Relaxed structures: amorphous Al55Hf24Si21 oxynitride with 28% N

A learned potential made each cell by melting and quenching, and DFT then relaxed it at 0 K.

A cell of the glass, with its volume free (Al22Hf9N16O43Si8), relaxed in r2SCAN+rVV10:
98
Lattice="10.5071 0 0 0 10.5071 0 0 0 10.5071" pbc="T T T"
O 3.74 9.797 0.036
Si 6.366 3.346 0.064
Al 6.123 6.712 0.149
O 7.583 2.303 0.252
Si 2.005 7.538 0.625
O 9.911 2.044 0.679
O 8.152 10.001 0.706
Al 2.834 0.561 0.774
O 3.389 2.236 0.795
Hf 2.583 4.306 0.771
O 5.81 8.526 0.795
N 1.362 6.009 1.048
Si 10.178 6.038 0.963
O 1.115 8.817 1.072
O 9.486 4.606 1.43
O 3.391 7.557 1.468
O 5.738 3.453 1.569
Si 10.169 3.17 1.845
O 5.568 6.437 1.855
O 9.523 7.153 1.89
Hf 8.589 0.825 1.967
Si 4.847 7.99 1.985
Al 4.354 2.485 2.254
O 1.185 3.512 2.286
N 2.464 0.146 2.48
Si 1.12 9.638 2.534
O 10.217 10.502 2.51
Al 5.277 4.913 2.634
N 3.638 4.145 2.73
N 9.391 2.646 3.249
N 4.989 1.305 3.446
Al 10.03 7.554 3.547
N 4.871 8.701 3.511
Al 3.787 10.388 3.681
Al 2.166 3.979 3.766
O 6.595 4.825 3.763
N 1.048 8.58 3.839
O 7.776 0.591 4.071
Hf 8.572 4.31 4.24
O 8.761 8.649 4.182
O 4.39 6.127 4.597
N 9.417 6.182 4.705
Al 0.019 2.139 4.778
O 1.796 2.542 4.767
Si 5.146 7.609 4.778
O 1.836 5.279 4.892
Si 8.809 10.115 4.943
Hf 6.122 1.66 5.026
N 3.039 0.078 5.436
N 10.282 0.394 5.417
O 6.58 7.126 5.382
O 7.286 3.301 5.497
O 10.064 3.729 5.545
Al 1.408 9.332 5.559
Hf 5.702 4.755 5.67
Al 8.292 7.582 5.708
Al 0.286 5.478 5.804
Al 2.832 6.538 5.788
Al 3.015 1.931 5.914
N 4.596 3.051 5.911
O 4.177 8.085 6.01
N 1.317 7.506 6.331
O 5.749 0.214 6.423
N 8.255 9.476 6.434
Al 4.209 9.771 6.542
O 3.642 5.674 7.172
O 8.731 6.745 7.273
O 1.353 9.818 7.521
Hf 9.903 0.011 7.594
O 6.221 4.92 7.597
O 0.571 5.317 7.567
Al 7.075 10.319 7.556
O 2.721 2.382 7.698
Hf 0.358 7.47 8.147
O 8.106 1.06 8.233
Hf 4.287 3.759 8.155
O 4.03 9.605 8.217
O 10.394 1.831 8.433
Hf 7.848 5.616 8.632
Al 3.53 6.482 8.811
O 8.889 3.877 8.885
N 9.678 8.97 8.874
Al 1.514 2.032 8.967
Al 0.044 4.492 8.965
O 6.645 9.444 8.969
Al 2.442 9.592 9.026
O 5.494 2.76 9.34
O 5.009 7.256 9.342
N 2.152 7.681 9.386
Al 8.864 2.152 9.458
N 3.687 4.902 9.729
Al 5.068 9.064 9.661
O 1.797 0.577 9.838
O 9.966 6.021 9.784
O 1.214 3.547 9.86
O 7.661 7.174 9.95
Al 8.157 8.896 9.874
O 6.677 4.95 10.304

A cell of the glass, with its volume free (Al21Hf10N17O42Si8), relaxed in r2SCAN+rVV10:
98
Lattice="10.508 0 0 0 10.508 0 0 0 10.508" pbc="T T T"
Al 8.491 9.481 0.142
O 2.388 3.101 0.397
Hf 7.853 4.387 0.364
O 0.682 8.455 0.471
O 5.662 4.619 0.599
O 9.729 5.067 0.574
Al 10.459 6.74 0.575
Al 5.497 0.917 0.69
O 5.616 7.72 0.808
Al 0.716 3.948 0.869
N 1.736 5.657 0.943
O 4.58 9.963 0.959
O 4.494 2.238 1.483
Al 5.819 6.137 1.524
O 7.546 5.976 1.66
O 0.055 0.251 1.831
O 8.333 9.04 1.832
O 6.592 0.716 2.031
O 7.815 3.123 2.012
Hf 6.253 9.194 2.225
O 10.092 7.103 2.283
Hf 0.43 8.932 2.45
O 2.362 8.089 2.613
N 0.272 3.325 2.682
Hf 2.741 6.147 2.689
Al 0.509 1.52 2.84
O 4.736 6.121 2.917
Al 8.453 6.915 2.936
Si 3.797 2.319 2.957
O 2.413 1.347 3.147
Al 8.995 3.707 3.224
O 3.134 3.802 3.169
Al 6.976 1.777 3.365
O 4.721 8.968 3.635
N 6.984 7.773 3.676
O 8.875 5.347 3.827
O 5.099 1.934 3.915
Al 1.533 3.715 4.058
O 1.508 5.485 4.141
Al 2.983 8.942 4.188
O 8.169 2.709 4.447
N 1.189 9.511 4.398
N 7.213 0.325 4.58
O 0.041 1.321 4.594
O 9.221 7.828 4.683
Hf 5.382 7.358 4.777
Al 1.843 0.729 4.882
O 3.299 7.304 4.965
Al 7.731 9.073 5.046
O 3.395 10.406 5.294
O 2.059 2.53 5.361
Al 0.04 8.736 5.556
Hf 5.356 0.536 5.67
Hf 9.427 5.905 5.67
Al 2.195 6.112 5.667
Hf 8.799 1.266 5.794
O 0.043 4.358 6.115
N 6.06 8.891 6.056
O 9.192 9.799 6.094
N 0.793 7.121 6.21
N 3.118 4.738 6.416
O 7.698 5.235 6.396
O 4.336 2.095 6.531
Si 3.031 3.022 6.626
N 5.485 6.508 7.245
N 6.786 1.139 7.354
O 9.643 2.127 7.499
Si 5.806 8.186 7.589
Al 4.273 5.2 7.7
Si 6.729 5.298 7.69
O 9.38 6.916 7.67
Si 0.519 7.246 7.862
Hf 0.457 3.817 8.023
N 2.194 2.818 8.103
N 5.688 3.979 8.052
O 0.723 8.78 8.235
O 7.318 8.24 8.295
Si 6.367 2.454 8.399
N 4.89 9.173 8.578
Al 6.045 0.054 8.758
N 1.008 5.986 8.891
Si 8.275 7.1 8.882
N 7.587 5.614 9.119
Al 9.268 1.734 9.214
O 3.57 5.18 9.341
O 7.739 2.718 9.411
N 5.267 1.725 9.54
O 9.592 0.025 9.706
Al 1.723 1.97 9.686
Al 0.743 9.688 9.718
O 1.982 0.319 9.841
N 0.051 2.856 9.896
Si 2.368 6.165 9.94
O 3.076 7.584 10.056
O 9.017 7.728 10.163
O 6.966 10.259 10.236
Hf 4.281 3.427 10.265
Al 4.404 8.661 10.286

A cell of the glass, with its volume free (Al21Hf9N17O42Si9), relaxed in r2SCAN+rVV10:
98
Lattice="10.4498 0 0 0 10.4498 0 0 0 10.4498" pbc="T T T"
N 2.801 7.816 0.049
N 8.433 9.057 0.087
Al 0.003 1.92 0.238
O 8.589 5.409 0.52
O 0.479 6.522 0.505
Hf 2.502 4.019 0.612
O 6.264 6.772 0.809
Si 5.103 2.855 1.006
O 5.655 9.277 0.988
N 0.484 3.55 1.06
N 6.085 1.497 1.152
O 9.985 0.548 1.355
O 3.566 5.458 1.417
O 5.931 4.108 1.597
Si 9.126 9.567 1.575
Hf 4.386 0.177 1.661
Al 3.099 7.235 1.704
N 3.665 2.448 1.996
Al 5.407 5.72 1.994
Hf 7.856 1.627 2.081
Si 0.293 6.881 2.12
Al 8.297 5.171 2.247
O 9.781 8.219 2.226
Hf 6.703 8.112 2.427
O 8.752 3.429 2.507
N 7.838 10.001 2.634
Si 10.363 3.915 2.657
O 1.732 7.232 2.746
O 4.602 7.243 2.67
N 10.029 5.551 2.87
O 3.297 9.458 2.925
N 7.042 6.094 3.142
O 5.016 0.897 3.706
Si 3.922 2.113 3.659
O 0.711 3.133 3.772
O 0.494 10.016 4.043
O 7.617 1.749 4.178
Al 2.22 10.036 4.172
N 6.126 8.51 4.305
O 2.597 1.359 4.452
Hf 6.828 10.369 4.614
O 4.236 3.329 4.659
Hf 4.256 7.759 4.707
Si 6.855 5.676 4.821
O 5.18 5.813 4.865
O 7.251 4.151 5.06
Al 1.369 2.511 5.21
O 2.765 6.221 5.179
O 0.095 7.637 5.226
Si 10.185 9.191 5.217
Al 3.804 4.869 5.584
O 2.81 9.07 5.571
Al 7.27 2.626 5.717
N 8.636 9.754 5.695
Al 1.206 6.501 5.9
N 7.722 6.452 6.051
O 5.724 1.991 6.331
N 2.369 3.561 6.364
O 0.139 5.215 6.41
O 0.225 2.033 6.462
Al 4.059 2.692 6.543
O 6.104 9.947 6.501
O 5 7.618 6.623
O 0.523 9.838 6.591
Al 9.569 0.667 6.784
Hf 7.319 8.247 6.826
O 8.189 1.976 7.123
O 4.656 4.277 7.082
Al 9.139 5.966 7.18
Al 1.942 8.967 7.203
Al 5.509 0.709 7.536
O 1.694 7.216 7.521
Hf 0.834 3.737 7.743
O 3.829 1.339 7.758
N 8.904 7.544 8.196
Si 4.711 7.778 8.194
O 3.494 9.004 8.285
O 9.268 0.179 8.473
O 9.547 4.756 8.591
Al 4.86 4.68 8.749
O 4.055 6.34 8.724
Al 8.079 1.458 8.846
N 6.218 8.202 8.803
O 6.513 0.604 8.996
O 6.52 5.067 8.954
O 1.1 9.324 9.041
Al 9.676 8.987 9.077
Al 2.262 6.583 9.171
Al 3.098 1.704 9.339
N 1.724 4.841 9.321
O 1.311 2.139 9.368
Hf 7.48 6.543 9.694
Si 2.587 9.28 9.817
N 4.199 3.234 9.94
Al 6.687 9.522 10.009
O 8.723 2.167 10.293
Al 10.235 5.026 10.272
N 3.176 0.264 10.436

A cell of the glass, with its volume free (Al23Hf10N17O45Si8), relaxed in r2SCAN+rVV10:
103
Lattice="10.7951 0 0 0 10.7951 0 0 0 10.7951" pbc="T T T"
Al 2.45 5.712 0.053
Al 0.479 9.48 0.093
Al 10.505 6.233 0.387
O 10.287 0.242 0.483
Al 7.172 5.644 0.588
O 2.341 7.39 0.63
Si 3.281 8.798 0.571
Al 6.083 2.468 0.653
Al 0.359 1.789 1.012
Al 3.592 3.007 0.974
O 7.255 3.721 1.031
Al 5.855 7.969 0.971
O 2.235 1.885 1.225
N 8.974 5.561 1.173
N 3.052 4.676 1.435
O 5.684 6.213 1.482
O 9.901 2.926 1.579
Si 8.708 3.991 1.771
O 0.58 9.219 1.85
O 4.916 2.246 1.928
O 0.566 6.291 1.996
N 3.443 8.969 2.199
Al 4.426 5.456 2.468
O 6.008 8.62 2.646
Hf 1.785 7.833 2.817
N 0.583 1.275 2.924
Si 2.228 1.651 2.954
Hf 10.189 10.288 3.09
Al 2.105 4.66 3.167
O 3.432 0.666 3.497
O 8.704 1.176 3.504
N 8.59 4.067 3.479
O 5.369 4.306 3.473
Hf 9.87 5.991 3.481
N 3.103 6.225 3.62
O 7.817 6.516 3.593
N 2.797 3.047 3.682
O 0.437 4.465 3.801
Al 7.248 8.143 3.783
N 8.397 9.524 3.781
Hf 4.408 9.681 3.75
Hf 10.127 2.695 3.867
O 10.675 7.866 3.862
O 6.025 0.366 4.021
Hf 4.741 2.327 4.038
Si 7.662 0.204 4.382
O 2.397 9.263 4.445
Hf 6.966 4.824 4.657
N 10.685 10.283 5.079
Al 3.86 6.642 5.227
O 6.369 2.909 5.357
O 4.65 8.351 5.352
O 5.556 6.08 5.476
O 7.393 8.142 5.592
Hf 9.511 8.43 5.581
Si 1.437 9.828 5.635
O 9.713 6.315 5.671
O 10.108 2.282 5.799
N 7.983 0.47 6.025
O 4.057 1.998 6.077
O 1.029 8.39 6.334
O 7.949 4.469 6.438
Al 5.967 7.602 6.382
Al 10.604 0.71 6.536
O 2.819 6.437 6.598
N 1.66 0.24 6.827
Al 5.37 2.864 6.851
Hf 8.337 2.488 6.954
Al 9.261 5.427 7.215
Al 2.813 1.662 7.367
Si 1.793 7.384 7.358
N 9.377 9.092 7.484
Si 8.32 10.407 7.489
O 4.824 4.238 7.628
O 6.513 2.054 7.956
O 1.866 2.991 8.003
O 9.889 3.935 7.993
N 9.335 0.968 8.068
O 0.529 6.787 8.133
N 5.81 7.346 8.135
O 2.766 8.38 8.328
O 6.954 10.041 8.279
N 8.628 6.544 8.514
N 3.714 0.596 8.643
Al 9.928 7.805 8.689
Al 2.312 10.2 8.754
Al 0.586 3.678 8.951
Hf 5.687 0.519 9.062
Si 7.088 6.782 9.071
Al 4.279 7.588 9.054
O 0.526 10.156 9.155
Al 4.92 4.638 9.252
Al 10.346 0.785 9.535
O 3.72 5.929 9.614
O 6.534 5.28 9.724
O 0.269 2.304 10.07
O 0.851 5.1 10.243
O 4.781 3.275 10.427
O 10.421 7.908 10.438
N 4.702 8.631 10.514
O 2.272 9.831 10.635
O 6.531 0.995 10.749
O 7.202 7.418 10.676

A cell of the glass, with its volume free (Al22Hf9N16O43Si8), relaxed in r2SCAN+rVV10:
98
Lattice="10.5529 0 0 0 10.5529 0 0 0 10.5529" pbc="T T T"
O 3.427 3.93 0.027
Hf 10.027 5.366 0.127
Hf 5.46 10.215 0.119
N 6.59 3.262 0.158
Al 4.823 2.885 0.317
O 1.029 2.067 0.532
O 6.9 8.529 0.522
O 10.385 10.299 0.533
O 8.674 1.531 0.808
O 1.311 5.071 0.916
O 3.342 7.379 0.991
Si 7.212 2.176 1.285
O 3.812 10.098 1.42
Hf 1.7 0.046 1.471
N 6.214 0.831 1.522
Hf 2.232 3.322 1.71
Al 9.269 0.182 1.783
O 9.448 4.395 1.782
Si 7.263 8.442 2.118
N 4.377 2.782 2.17
O 7.686 6.916 2.385
O 1.231 8.946 2.385
O 8.564 9.354 2.484
O 3.203 5.038 2.731
Al 3.387 6.842 2.704
O 7.573 2.698 2.812
Hf 4.465 0.848 2.891
N 2.33 1.372 2.966
O 6.103 8.975 3.104
O 10.152 0.839 3.171
Si 10.148 4.671 3.172
O 10.177 6.365 3.375
Al 4.484 4.067 3.46
N 0.92 3.73 3.614
Al 0.666 7.867 3.616
N 6.104 4.785 3.8
Al 8.445 6.513 3.855
O 2.053 6.839 3.877
O 4.662 6.953 3.923
Si 7.387 3.767 3.96
Al 0.907 1.797 4.061
O 8.765 4.681 4.205
Al 2.099 5.096 4.462
Al 9.532 10.493 4.626
Si 5.797 6.186 4.739
O 7.841 0.342 4.754
N 5.147 0.614 4.821
N 10.238 8.747 4.922
O 3.593 4.252 5.091
Hf 6.67 9.107 5.089
N 7.278 7.004 5.173
O 7.294 2.977 5.384
O 2.618 9.585 5.412
Al 6.625 1.34 5.533
N 0.316 0.844 5.706
O 1.162 5.347 5.92
Al 1.046 9.649 5.966
Al 4.115 10.141 5.977
O 5.555 5.665 6.32
N 5.266 8.81 6.427
Al 9.507 8.225 6.603
O 8.146 9.333 6.65
Al 4.228 4.528 6.774
N 9.794 3.058 6.904
O 9.103 6.532 7.03
Al 7.975 2.957 7.08
Al 7.217 6.191 7.069
Hf 10.403 4.953 7.198
Si 0.091 1.61 7.304
N 6.899 1.426 7.434
O 4.862 3.066 7.411
O 0.42 8.849 7.447
O 4.028 0.557 7.475
O 7.512 4.501 7.84
O 1.582 1.739 8.03
O 3.391 5.35 8.04
Si 5.23 1.638 8.051
Al 5.624 8.554 8.155
Al 8.052 10.423 8.15
O 6.78 7.248 8.421
N 9.709 0.815 8.547
Al 2.845 0.839 8.88
O 6.433 9.979 8.905
O 0.708 5.164 8.965
O 8.752 8.964 9.041
O 1.862 7.519 9.546
O 4.436 8.527 9.494
Hf 0.176 9.004 9.515
Al 7.63 4.236 9.649
N 4.541 1.441 9.673
Hf 2.526 5.549 9.741
O 9.312 3.566 9.777
Al 7.975 7.581 9.866
N 2.197 9.971 9.955
Al 9.998 1.883 10.114
O 8.022 5.827 10.181
Si 3.006 8.448 10.266
O 9.877 7.397 10.494

A cell of the glass, with its volume free (Al22Hf10N18O44Si9), relaxed in r2SCAN+rVV10:
103
Lattice="10.6181 0 0 0 10.6181 0 0 0 10.6181" pbc="T T T"
O 8.607 0.659 0.14
O 5.518 1.012 0.177
O 0.464 3.782 0.242
O 4.575 4.867 0.151
Hf 1.693 7.513 0.219
N 4.041 7.753 0.585
Al 7.668 7.357 0.835
O 2.668 2.649 0.884
Hf 7.057 10.288 0.96
Al 4.131 1.595 1.136
N 8.829 5.809 1.146
Al 4.722 6.149 1.293
O 0.555 9.354 1.275
O 3.309 10.539 1.339
Al 1.466 0.252 1.604
O 6.413 6.389 1.662
N 8.326 8.838 1.686
O 1.219 6.195 1.812
Si 3.939 8.986 1.796
Al 1.237 3.411 1.913
Si 9.871 9.126 2.214
O 0.505 1.763 2.273
O 8.051 3.243 2.282
O 5.414 9.583 2.303
Al 7.551 5.084 2.361
O 4.875 2.518 2.45
Al 10.088 6.035 2.522
O 3.775 5.423 2.71
O 7.167 0.837 2.823
N 2.931 8.257 2.927
O 10.615 4.232 2.977
Al 6.578 2.613 3.113
Al 2.444 6.528 3.085
Hf 9.276 1.948 3.301
N 10.252 7.887 3.287
O 9.627 10.476 3.267
O 6.128 4.474 3.413
O 1.954 0.09 3.457
O 2.334 3.239 3.542
Al 4.162 3.817 3.509
O 8.59 5.867 3.661
Al 5.992 10.322 3.826
Al 1.742 1.621 4.215
Al 2.584 9.288 4.379
O 5.272 1.115 4.602
N 1.432 6.196 4.593
Si 0.387 7.487 4.744
Hf 8.786 9.189 4.747
O 0.112 2.106 4.917
N 7.624 2.531 4.871
N 6.825 9.118 4.915
Hf 0.852 4.286 4.96
Al 5.701 5.307 5.126
Si 8.728 5.961 5.307
O 5.096 6.923 5.264
N 4.127 9.46 5.322
N 4.671 3.74 5.385
O 1.166 8.783 5.399
Al 5.934 2.357 5.704
N 9.66 4.525 5.743
N 9.524 7.42 5.69
Si 5.432 8.432 5.802
Al 4.08 0.529 5.866
N 2.511 1.481 5.871
Si 8.128 3.791 5.934
N 7.307 5.325 5.933
O 9.66 10.219 6.218
O 1.932 4.343 6.671
Hf 0.541 1.291 7.007
Al 0.073 8.889 7.038
O 5.085 1.493 7.054
Hf 3.385 3.018 7.217
O 7.651 3.216 7.397
O 0.719 7.24 7.547
N 5.892 8.697 7.457
Hf 2.407 6.138 7.732
O 3.598 7.62 7.691
O 1.107 10.163 7.746
O 4.053 4.878 8.045
O 9.261 8.459 8.21
O 9.691 1.556 8.39
N 1.928 2.075 8.401
Hf 7.466 9.287 8.432
Al 9.904 6.843 8.511
O 7.133 0.73 8.676
Si 7.883 4.225 8.714
N 9.221 5.195 8.762
O 4.014 10.597 8.869
Al 5.356 1.185 8.952
O 6.481 4.982 9.013
Al 2.162 0.036 9.116
O 4.744 2.838 9.069
Hf 4.447 8.58 9.147
Si 4.986 4.442 9.311
Si 8.456 1.542 9.414
O 2.211 6.021 9.636
O 2.341 8.977 9.678
O 8 3.035 9.855
Al 1.468 2.485 10.106
O 10.507 6.943 10.169
N 6.681 8.66 10.182
O 1.276 0.764 10.5
Al 9.948 5.172 10.471
